Relaxed structures from a DFT study of an As dangling bond (backed by one Al, one Ga and one In) near the interface of Al2O3 on As-terminated In0.5Ga0.5As(001)

They can include metastable forms and reference structures, such as a clean host or a free molecule. Learned potentials proposed many of the starting structures, and made any amorphous part.

A reaction's end (Al58As56Ga24H5In24O81, charge +1), relaxed in r2SCAN:
248
Lattice="11.849 0 0 0 11.7451 0 -0.5169 -0.4714 31.2563" pbc="T T T"
As 7.96 2.074 0.248
As 8.35 7.82 0.218
As 0.925 0.649 0.303
As 10.668 4.816 0.326
As 0.643 6.519 0.258
As 9.784 9.814 0.619
As 3.803 9.521 0.925
In 0.065 2.818 1.538
In 5.567 3.147 1.484
Ga 2.608 5.643 1.516
In 6.265 8.899 1.455
Ga 8.617 0.116 1.727
Ga 9.119 5.961 1.839
In 11.801 8.582 1.806
Ga 2.618 11.632 1.858
As 3.927 7.564 2.583
As 7.389 4.471 2.942
As 4.207 1.426 3.035
As 10.136 1.526 3.084
As 1.501 4.255 3.226
As 1.324 10.19 3.341
As 7.426 10.316 3.276
As 10.22 7.342 3.481
Ga 8.701 2.929 4.543
In 5.703 -0.002 4.649
Ga 2.894 2.843 4.616
In 5.937 5.819 4.632
Ga 2.788 8.727 4.612
In 11.582 0.036 4.685
In -0.068 5.697 4.753
Ga 8.8 8.846 4.767
As 4.218 4.404 6.037
As 1.486 1.412 6.091
As 7.364 1.459 6.061
As 10.052 4.307 6.123
As 1.507 7.256 6.132
As 7.365 7.375 6.143
As 4.161 10.196 6.086
As 10.117 10.286 6.228
Ga 2.808 -0.078 7.58
Ga 8.705 0.005 7.608
In 5.802 2.921 7.58
In 11.709 2.854 7.583
Ga 2.849 5.81 7.59
Ga 8.726 5.823 7.592
In -0.103 8.744 7.615
In 5.743 8.796 7.645
As 4.189 1.414 9.027
As 1.456 4.353 9.029
As 10.105 1.409 9.063
As 7.368 4.379 9.08
As 4.183 7.253 9.067
As 10.092 7.289 9.054
As 1.473 10.22 9.086
As 7.369 10.267 9.073
In -0.157 -0.069 10.549
Ga 2.812 2.875 10.502
Ga 8.756 2.89 10.514
In 11.664 5.775 10.528
Ga 2.813 8.697 10.538
Ga 8.731 8.779 10.545
In 5.782 -0.03 10.576
In 5.74 5.803 10.588
As 1.426 1.452 11.972
As 7.401 1.474 12.009
As 4.155 4.293 12.043
As 10.113 4.277 12.029
As 1.401 7.239 11.986
As 7.351 7.292 11.998
As 4.224 10.132 11.968
As 10.115 10.219 12.035
Ga 2.822 -0.098 13.293
Ga 8.692 5.766 13.406
Ga 8.787 0.03 13.476
Ga 2.699 5.726 13.47
In -0.16 8.7 13.514
In -0.14 2.846 13.593
In 5.819 2.891 13.562
In 5.786 8.706 13.583
As 4.163 1.289 14.788
As 1.464 10.3 14.806
As 4.042 7.168 14.909
As 10.003 7.179 14.883
As 7.445 10.317 14.89
As 10.154 1.385 15.131
As 1.414 4.3 15.13
As 7.348 4.465 15.053
Ga 8.81 8.82 16.325
Ga 2.879 8.896 16.268
In 5.646 -0.169 16.372
Ga 2.804 2.569 16.407
Ga 8.722 2.963 16.47
In 11.547 5.809 16.506
In -0.064 -0.196 16.607
In 5.531 5.759 16.569
As 0.789 8.008 17.494
As 6.614 7.991 17.523
H 8.442 0.352 17.727
As 2.14 0.624 17.786
As 7.336 1.392 17.761
As 4.569 3.56 17.754
As 10.676 9.501 17.93
As 4.703 9.626 17.868
As 10.01 4.499 18.256
H 1.132 7.74 18.946
Al 3.006 3.926 19.459
O 9.576 -0.279 19.754
O 1.4 4.629 19.787
O 6.871 5.865 19.84
Al -0.167 3.704 19.888
Al 6.91 7.803 19.928
O -0.008 1.913 19.992
Al 8.631 5.675 19.987
Al 1.577 1.017 20.103
Al 7.453 1.714 20.198
O 6.923 9.566 20.231
O 4.476 0.3 20.347
O 8.776 7.449 20.401
Al 10.389 1.005 20.51
O 9.127 2.296 20.534
Al 8.309 10.631 20.54
O 3.811 5.122 20.598
Al 5.594 10.769 20.629
O 2.746 2.469 20.675
O 6.074 2.752 20.723
Al 4.486 1.908 20.804
O 7.095 0.133 20.94
Al 5.467 5.702 20.895
Al 2.117 5.798 21.085
O 5.44 7.467 21.113
O 1.158 -0.175 21.299
O 2.614 7.471 21.469
O 11.139 3.82 21.615
O 8.728 4.914 21.616
O 0.371 6.341 21.658
Al 9.841 8.204 21.667
O -0.309 8.844 21.877
O 9.126 9.831 21.894
Al 9.328 3.28 22.03
O 4.714 9.977 22.037
Al 4.133 8.256 22.056
O 10.501 0.684 22.289
O 6.228 5.078 22.426
Al 0.662 10.35 22.393
O 4.409 2.588 22.534
Al 6.169 3.279 22.48
O 1.983 4.718 22.544
Al 1.059 7.795 22.465
O 7.785 2.504 22.656
Al 0.179 4.93 22.673
Al 2.711 3.152 22.761
Al 7.907 5.847 22.938
O 9.263 7.12 22.986
O 1.914 9.336 23.104
Al 9.742 10.812 23.228
O 1.239 2.368 23.319
Al 11.409 1.789 23.351
Al 4.786 10.905 23.598
O 10.091 2.941 23.69
O 5.893 0.672 23.768
O 4.089 7.654 23.768
O 11.412 10.681 23.842
O 8.47 -0.024 24.016
Al 7.469 1.432 24.029
O 3.533 0.429 24.142
O 7.08 7.013 24.25
O 1.194 7.241 24.184
O 6.112 3.08 24.336
O 8.296 4.797 24.403
O 11.437 5.1 24.364
O 6.118 9.928 24.393
Al 4.632 1.862 24.45
O 3.228 3.229 24.64
Al 8.795 7.677 24.614
Al 2.565 8.493 24.629
O 9.045 9.397 24.556
Al 5.392 7.127 24.825
Al 9.94 4.232 24.916
O 3.76 9.892 24.9
O -0.029 1.338 25.028
Al 7.697 10.409 24.962
Al 6.67 4.552 25.137
Al 1.529 2.328 25.219
O 5.115 5.417 25.307
Al -0.116 -0.353 25.423
Al 0.798 5.985 25.408
Al 3.007 -0.38 25.702
O 7.91 1.596 25.827
Al 3.6 4.537 25.845
O 9.603 6.91 25.915
O 2.478 5.832 25.981
Al 5.309 9.792 26.025
O 1.352 10.649 25.992
O 2.455 1.226 26.282
O 4.949 1.845 26.276
O 1.004 3.631 26.254
O 5.34 8.035 26.37
O 2.238 8.34 26.411
O 10.358 -0.015 26.532
O 9.859 3.392 26.462
Al 9.539 1.605 26.62
O 7.085 10.268 26.607
Al 6.557 2.232 26.785
O 6.81 4 26.78
O 4.346 10.975 26.982
O 0.263 6.589 27.053
Al 10.52 7.544 27.232
O 11.171 9.192 27.298
Al 1.161 9.461 27.419
Al 3.506 1.928 27.543
O 3.529 3.745 27.476
Al 2.22 6.86 27.54
Al 1.146 3.557 28
Al 10.66 10.769 28.032
Al 5.232 7.524 28.091
Al 7.701 9.979 28.249
Al 9.715 3.65 28.317
O 3.891 6.405 28.286
O 8.42 8.415 28.265
O 9.39 1.878 28.395
Al 6.774 4.754 28.373
O 6.883 1.914 28.451
O 6.629 6.503 28.451
O 0.514 11.01 28.468
O 1.833 1.987 28.607
O -0.469 4.068 28.641
O 1.732 5.232 28.649
Al 4.747 11.11 28.735
O 9.062 11.063 28.736
O 8.479 4.841 28.765
O 10.274 6.724 28.791
O 1.802 8.325 28.769
O 4.439 1.221 28.918
O 4.707 9.003 28.923
Al 3.663 4.758 29.047
Al -0.042 5.778 29.036
Al 8.436 6.815 29.03
O 6.541 11.055 29.078
Al 8.032 0.765 29.244
O 5.455 4.015 29.255
Al 1.591 0.362 29.441
O 3.021 10.887 29.432
Al 5.639 2.267 29.72
Al 3.084 9.103 29.71
H 9.682 9.526 30.442
H 5.285 6.408 30.875
H 4.748 5.93 31.102
As 3.084 3.599 31.2

A reaction's end (Al58As56Ga24H5In24O81, charge +1), relaxed in HSE06:
248
Lattice="11.849 0 0 0 11.7451 0 -0.5169 -0.4714 31.2563" pbc="T T T"
As 0.859 0.733 0.233
As 7.97 1.806 0.246
As 4.161 4.751 0.221
As 8.169 7.775 0.253
As 10.673 4.838 0.384
H 5.181 5.871 0.417
As 0.673 6.505 0.487
As 3.443 9.349 0.702
As 9.691 9.679 0.667
In 11.812 2.778 1.597
In 5.819 8.736 1.55
Ga 2.634 11.513 1.604
In 5.771 3.04 1.705
Ga 8.662 11.676 1.825
Ga 2.629 5.746 1.919
Ga 9.061 5.958 1.859
In 11.761 8.605 1.919
As 4.157 1.334 2.975
As 7.456 4.447 3.132
As 10.142 1.392 3.168
As 4.218 7.211 3.18
As 7.273 10.172 3.22
As 1.437 4.135 3.305
As 1.426 10.165 3.327
As 10.175 7.3 3.524
In 5.681 -0.058 4.641
Ga 8.729 2.834 4.621
Ga 2.889 2.741 4.677
In 5.748 5.74 4.703
Ga 2.846 8.665 4.694
In 11.635 11.635 4.729
In 11.745 5.659 4.804
Ga 8.675 8.758 4.787
As 1.468 1.321 6.148
As 7.335 1.376 6.094
As 4.205 4.221 6.165
As 10.058 4.244 6.186
As 1.479 7.208 6.175
As 7.311 7.24 6.179
As 4.167 10.176 6.154
As 10.065 10.189 6.221
Ga 8.689 -0.076 7.622
In 11.709 2.792 7.625
Ga 2.82 5.719 7.613
Ga 8.697 5.765 7.629
In 11.691 8.67 7.64
In 5.785 2.788 7.668
In 5.745 8.719 7.665
Ga 2.797 11.606 7.65
As 4.172 1.323 9.123
As 10.085 1.346 9.08
As 1.431 4.291 9.085
As 7.342 4.308 9.114
As 4.156 7.194 9.079
As 10.067 7.22 9.104
As 1.427 10.146 9.112
As 7.35 10.2 9.106
Ga 8.739 2.834 10.536
In 5.772 -0.119 10.63
In 11.669 -0.121 10.567
Ga 2.796 2.823 10.552
In 11.643 5.72 10.566
In 5.716 5.753 10.596
Ga 2.785 8.635 10.557
Ga 8.711 8.725 10.577
As 1.391 1.4 12.004
As 7.378 1.424 12.035
As 1.374 7.19 12.019
As 7.311 7.246 12.021
As 4.195 10.064 12.008
As 10.09 4.226 12.062
As 4.139 4.263 12.076
As 10.096 10.18 12.062
Ga 2.8 -0.141 13.315
Ga 8.662 5.729 13.417
Ga 8.771 -0.004 13.497
Ga 2.682 5.695 13.501
In -0.175 8.671 13.529
In -0.16 2.806 13.615
In 5.803 2.857 13.57
In 5.757 8.652 13.615
As 4.142 1.268 14.801
As 1.438 10.267 14.837
As 9.979 7.159 14.884
As 7.411 10.287 14.902
As 4.013 7.14 14.961
As 7.313 4.44 15.069
As 10.136 1.358 15.157
As 1.383 4.273 15.15
Ga 8.79 8.8 16.32
Ga 2.848 8.879 16.309
In 5.628 -0.181 16.371
Ga 2.776 2.553 16.412
Ga 8.702 2.952 16.472
In 11.529 5.812 16.495
In -0.08 -0.21 16.619
In 5.51 5.729 16.595
As 0.739 8.004 17.516
As 6.579 7.988 17.509
H 8.427 0.345 17.749
As 2.135 0.599 17.787
As 7.315 1.38 17.758
As 4.564 3.509 17.773
As 10.642 9.496 17.928
As 4.697 9.626 17.882
As 9.985 4.523 18.24
H 1.058 7.708 18.967
Al 2.992 3.921 19.457
O 9.59 -0.233 19.778
Al -0.179 3.737 19.845
O 1.399 4.641 19.764
O 6.875 5.89 19.818
Al 6.911 7.84 19.899
O -0.033 1.954 19.954
Al 8.628 5.717 19.974
Al 1.535 1.04 20.077
Al 7.424 1.748 20.181
O 6.938 9.605 20.196
O 4.47 0.336 20.351
O 8.764 7.491 20.4
Al 10.37 1.076 20.518
O 9.089 2.35 20.514
Al 8.306 10.679 20.524
O 3.808 5.136 20.576
Al 5.592 10.798 20.573
O 2.703 2.471 20.72
O 6.053 2.784 20.724
Al 4.466 1.942 20.802
O 7.083 0.166 20.923
Al 5.463 5.731 20.855
Al 2.137 5.804 21.065
O 5.447 7.497 21.07
O 1.078 -0.129 21.274
O 2.641 7.491 21.425
O 11.123 3.851 21.574
O 8.72 4.982 21.614
O 0.407 6.38 21.588
Al 9.817 8.259 21.662
O -0.33 8.877 21.871
O 9.116 9.889 21.894
Al 9.299 3.341 21.998
Al 4.155 8.296 22.006
O 4.738 10.014 22.004
O 10.443 0.811 22.313
O 6.203 5.128 22.399
Al 1.082 7.844 22.38
Al 0.625 10.394 22.366
O 4.389 2.635 22.533
Al 6.141 3.33 22.471
O 1.939 4.672 22.508
O 7.767 2.575 22.649
Al 0.16 4.981 22.588
Al 2.665 3.104 22.759
Al 7.86 5.924 22.909
O 9.263 7.171 22.982
O 1.9 9.39 23.03
Al 9.711 10.893 23.212
Al 11.323 1.885 23.416
O 1.206 2.306 23.457
Al 4.81 10.98 23.545
O 10.057 3.094 23.671
O 4.106 7.688 23.713
O 5.903 0.745 23.786
O 11.396 10.809 23.808
O 8.457 0.043 24.023
Al 7.479 1.513 24.026
O 3.545 0.513 24.111
O 1.274 7.271 24.075
O 7.067 7.123 24.179
O 6.094 3.134 24.33
O -0.387 5.192 24.274
O 8.242 4.903 24.39
O 6.151 10.024 24.368
Al 4.651 1.917 24.486
Al 2.584 8.546 24.538
Al 8.774 7.739 24.597
O 9.034 9.457 24.57
O 3.231 3.266 24.669
Al 9.921 4.45 24.84
Al 5.397 7.159 24.773
O 3.751 9.955 24.771
Al 7.713 10.492 25.005
O -0.314 1.494 25.196
Al 6.682 4.546 25.168
Al 1.537 2.403 25.284
O 5.165 5.461 25.34
Al 0.876 6.02 25.268
Al -0.217 -0.295 25.43
Al 2.973 -0.327 25.61
O 8.029 1.768 25.773
Al 3.639 4.573 25.855
O 2.526 5.876 25.916
O 9.559 6.926 25.903
Al 5.292 9.847 25.924
O 1.302 10.766 25.924
O 2.471 1.279 26.295
O 5.023 1.902 26.334
O 1.017 3.705 26.285
O 5.321 8.109 26.282
O 2.226 8.458 26.317
Al 9.783 1.76 26.393
O 9.909 3.627 26.369
O 10.195 -0.058 26.463
O 7.041 10.382 26.639
Al 6.668 2.215 26.836
O 6.838 4.004 26.83
O 0.324 6.634 26.837
O 4.299 11.013 26.821
Al 10.647 7.498 27.129
O 11.126 9.203 27.156
Al 1.099 9.555 27.336
Al 2.147 6.962 27.414
O 3.569 3.792 27.509
Al 3.552 1.952 27.589
Al 10.489 10.707 27.932
Al 1.145 3.657 28.023
Al 5.169 7.612 27.992
Al 9.799 3.903 28.149
O 9.688 2.102 28.235
O 3.839 6.495 28.173
Al 6.853 4.985 28.279
O 6.661 6.712 28.321
Al 7.592 10.176 28.325
O 0.296 11.095 28.35
O 7.095 1.671 28.44
O 8.416 8.67 28.435
O 1.843 2.082 28.627
O 1.599 8.302 28.641
Al 4.42 10.889 28.557
O -0.435 4.22 28.677
O 8.534 5.015 28.702
O 1.741 5.295 28.707
O 10.375 6.847 28.772
O 4.437 9.028 28.755
O 8.999 11.244 28.773
O 4.422 1.038 28.895
Al 3.592 4.917 28.973
Al 8.49 7.032 29.077
O 2.693 10.845 29.083
O 6.164 10.912 29.131
O 5.488 4.384 29.219
Al 1.401 0.41 29.316
Al 8.631 1.176 29.292
Al -0.021 5.846 29.321
Al 6.011 0.883 29.626
Al 2.829 9.106 29.634
H 5.633 4.183 30.152
H 9.552 9.498 30.499

A reaction's end (Al58As56Ga24H5In24O81, charge +1), relaxed in HSE06:
248
Lattice="11.849 0 0 0 11.7451 0 -0.5169 -0.4714 31.2563" pbc="T T T"
As 7.957 2.085 0.245
As 0.623 6.516 0.247
As 8.335 7.819 0.23
As 0.916 0.662 0.294
As 10.665 4.811 0.312
As 9.76 9.803 0.621
As 3.805 9.545 0.905
In 0.068 2.826 1.53
In 5.559 3.147 1.482
Ga 2.604 5.655 1.494
In 6.246 8.874 1.48
Ga 8.608 0.114 1.722
Ga 9.12 5.958 1.832
In 11.79 8.582 1.788
Ga 2.618 11.642 1.835
As 3.911 7.603 2.528
As 7.395 4.45 2.936
As 4.211 1.424 3.031
As 10.144 1.519 3.072
As 1.502 4.266 3.214
As 1.32 10.19 3.313
As 7.417 10.314 3.272
As 10.227 7.339 3.471
Ga 8.713 2.914 4.54
In 5.704 -0.002 4.647
Ga 2.89 2.838 4.604
Ga 2.786 8.733 4.591
In 11.586 0.027 4.671
In -0.065 5.698 4.747
In 6.013 5.725 4.72
Ga 8.804 8.845 4.755
As 1.479 1.409 6.084
As 7.362 1.455 6.061
As 10.06 4.308 6.119
As 4.214 4.381 6.054
As 1.511 7.257 6.12
As 4.162 10.195 6.077
As 7.379 7.379 6.157
As 10.125 10.283 6.221
Ga 2.806 -0.079 7.575
Ga 8.708 0.001 7.605
In 5.803 2.904 7.593
In 11.709 2.853 7.578
Ga 2.848 5.815 7.593
Ga 8.741 5.823 7.603
In -0.098 8.743 7.606
In 5.738 8.796 7.641
As 4.192 1.404 9.034
As 1.452 4.351 9.027
As 10.11 1.409 9.061
As 7.366 4.377 9.08
As 4.188 7.255 9.069
As 10.108 7.291 9.059
As 1.468 10.219 9.084
As 7.366 10.262 9.069
In -0.157 -0.068 10.548
Ga 2.813 2.876 10.504
Ga 8.756 2.889 10.515
In 11.67 5.775 10.532
Ga 2.812 8.7 10.542
Ga 8.733 8.779 10.546
In 5.785 -0.037 10.577
In 5.742 5.802 10.588
As 1.42 1.454 11.973
As 7.395 1.472 12.011
As 4.16 4.296 12.044
As 10.117 4.279 12.03
As 1.4 7.239 11.991
As 7.346 7.294 11.999
As 4.229 10.133 11.972
As 10.118 10.221 12.036
Ga 2.824 -0.092 13.294
Ga 8.688 5.766 13.407
Ga 8.786 0.031 13.48
Ga 2.702 5.73 13.477
In -0.16 8.702 13.515
In -0.142 2.85 13.593
In 5.817 2.891 13.562
In 5.784 8.705 13.586
As 4.163 1.298 14.796
As 1.464 10.301 14.805
As 4.047 7.175 14.918
As 10.005 7.183 14.882
As 7.433 10.319 14.893
As 10.156 1.392 15.132
As 1.405 4.306 15.132
As 7.34 4.466 15.055
Ga 8.806 8.824 16.318
Ga 2.876 8.904 16.274
In 5.643 -0.16 16.374
Ga 2.795 2.58 16.411
Ga 8.722 2.97 16.476
In 11.542 5.819 16.507
In -0.056 -0.186 16.593
In 5.527 5.761 16.573
As 0.772 8.022 17.484
As 6.603 7.997 17.521
H 8.447 0.353 17.725
As 2.147 0.617 17.783
As 7.338 1.39 17.76
As 4.575 3.556 17.757
As 10.676 9.518 17.906
As 4.711 9.631 17.864
As 10.014 4.503 18.258
H 1.109 7.751 18.936
Al 3.008 3.92 19.467
O 9.567 -0.275 19.758
O 1.403 4.622 19.793
O 6.871 5.872 19.846
Al -0.164 3.698 19.894
Al 6.905 7.804 19.928
O -0.013 1.908 19.991
Al 8.63 5.681 19.993
Al 1.568 1.004 20.103
Al 7.452 1.708 20.199
O 6.92 9.567 20.236
O 4.472 0.292 20.352
O 8.775 7.453 20.401
Al 10.384 1.005 20.516
O 9.123 2.296 20.536
Al 8.303 10.634 20.541
O 3.812 5.121 20.6
Al 5.591 10.766 20.634
O 2.748 2.461 20.683
O 6.071 2.741 20.726
Al 4.486 1.898 20.806
O 7.087 0.129 20.938
Al 5.466 5.704 20.897
Al 2.12 5.792 21.091
O 5.435 7.466 21.116
O 1.136 -0.187 21.295
O 2.612 7.467 21.471
O 11.142 3.814 21.619
O 8.731 4.913 21.617
O 0.379 6.328 21.663
Al 9.824 8.208 21.675
O -0.322 8.829 21.883
O 9.124 9.839 21.894
Al 9.327 3.278 22.03
O 4.71 9.975 22.042
Al 4.127 8.255 22.058
O 10.495 0.687 22.292
O 6.229 5.071 22.423
Al 0.641 10.341 22.391
O 4.411 2.582 22.535
Al 6.168 3.272 22.479
O 1.989 4.712 22.545
Al 1.055 7.787 22.464
O 7.783 2.5 22.657
Al 0.189 4.918 22.678
Al 2.714 3.145 22.753
Al 7.904 5.836 22.939
O 9.232 7.126 22.986
O 1.897 9.331 23.1
Al 9.727 10.813 23.236
Al 11.411 1.792 23.343
O 1.238 2.375 23.313
Al 4.778 10.905 23.603
O 10.092 2.94 23.686
O 5.889 0.672 23.778
O 4.081 7.658 23.769
O 11.397 10.679 23.844
O 8.458 -0.022 24.024
Al 7.461 1.438 24.035
O 3.534 0.429 24.145
O 1.193 7.236 24.18
O 6.114 3.081 24.335
O 7.064 6.987 24.266
O 8.299 4.795 24.402
O 11.437 5.098 24.366
O 6.101 9.928 24.397
Al 4.629 1.862 24.453
O 9.016 9.397 24.544
O 3.226 3.226 24.634
Al 8.772 7.678 24.615
Al 2.552 8.493 24.625
Al 5.374 7.121 24.829
Al 9.94 4.224 24.911
O 3.746 9.892 24.9
O -0.016 1.336 25.013
Al 7.677 10.413 24.96
Al 6.662 4.567 25.123
Al 1.533 2.328 25.21
O 5.095 5.411 25.299
Al -0.118 -0.345 25.419
Al 0.795 5.991 25.408
Al 3.003 -0.377 25.701
O 7.901 1.602 25.829
Al 3.581 4.534 25.842
O 9.592 6.936 25.915
O 2.471 5.838 25.984
Al 5.296 9.788 26.024
O 1.346 10.656 25.993
O 1.016 3.633 26.246
O 2.456 1.229 26.277
O 4.942 1.862 26.276
O 5.326 8.032 26.369
O 2.215 8.342 26.402
O 10.364 0.007 26.532
O 9.856 3.391 26.459
Al 9.524 1.612 26.628
O 7.072 10.259 26.603
Al 6.549 2.254 26.776
O 6.804 4.019 26.769
O 4.344 10.98 26.972
O 0.253 6.594 27.052
Al 10.515 7.553 27.229
O 11.161 9.203 27.298
Al 1.149 9.466 27.414
Al 3.498 1.936 27.539
O 3.517 3.752 27.476
Al 2.213 6.868 27.538
Al 1.153 3.568 27.991
Al 10.656 10.782 28.026
Al 5.224 7.528 28.091
Al 7.692 9.989 28.245
Al 9.711 3.658 28.318
O 3.882 6.413 28.289
O 8.402 8.428 28.287
O 6.876 1.932 28.442
O 9.377 1.889 28.397
Al 6.77 4.763 28.366
O 6.621 6.509 28.452
O 0.506 11.013 28.467
O 1.83 1.993 28.598
O -0.469 4.074 28.625
O 1.724 5.241 28.646
Al 4.744 11.123 28.722
O 9.054 11.075 28.722
O 8.472 4.851 28.757
O 10.264 6.732 28.783
O 1.803 8.338 28.758
O 4.435 1.23 28.911
O 4.705 9.013 28.913
Al 3.66 4.765 29.044
Al -0.052 5.783 29.021
Al 8.427 6.823 29.03
O 6.537 11.074 29.066
Al 8.015 0.773 29.234
O 5.452 4.025 29.248
Al 1.587 0.37 29.432
O 3.02 10.9 29.417
Al 5.632 2.278 29.708
Al 3.083 9.119 29.695
H 9.636 9.525 30.441
H 5.261 6.416 30.874
H 4.735 5.926 31.105
As 3.083 3.592 31.191
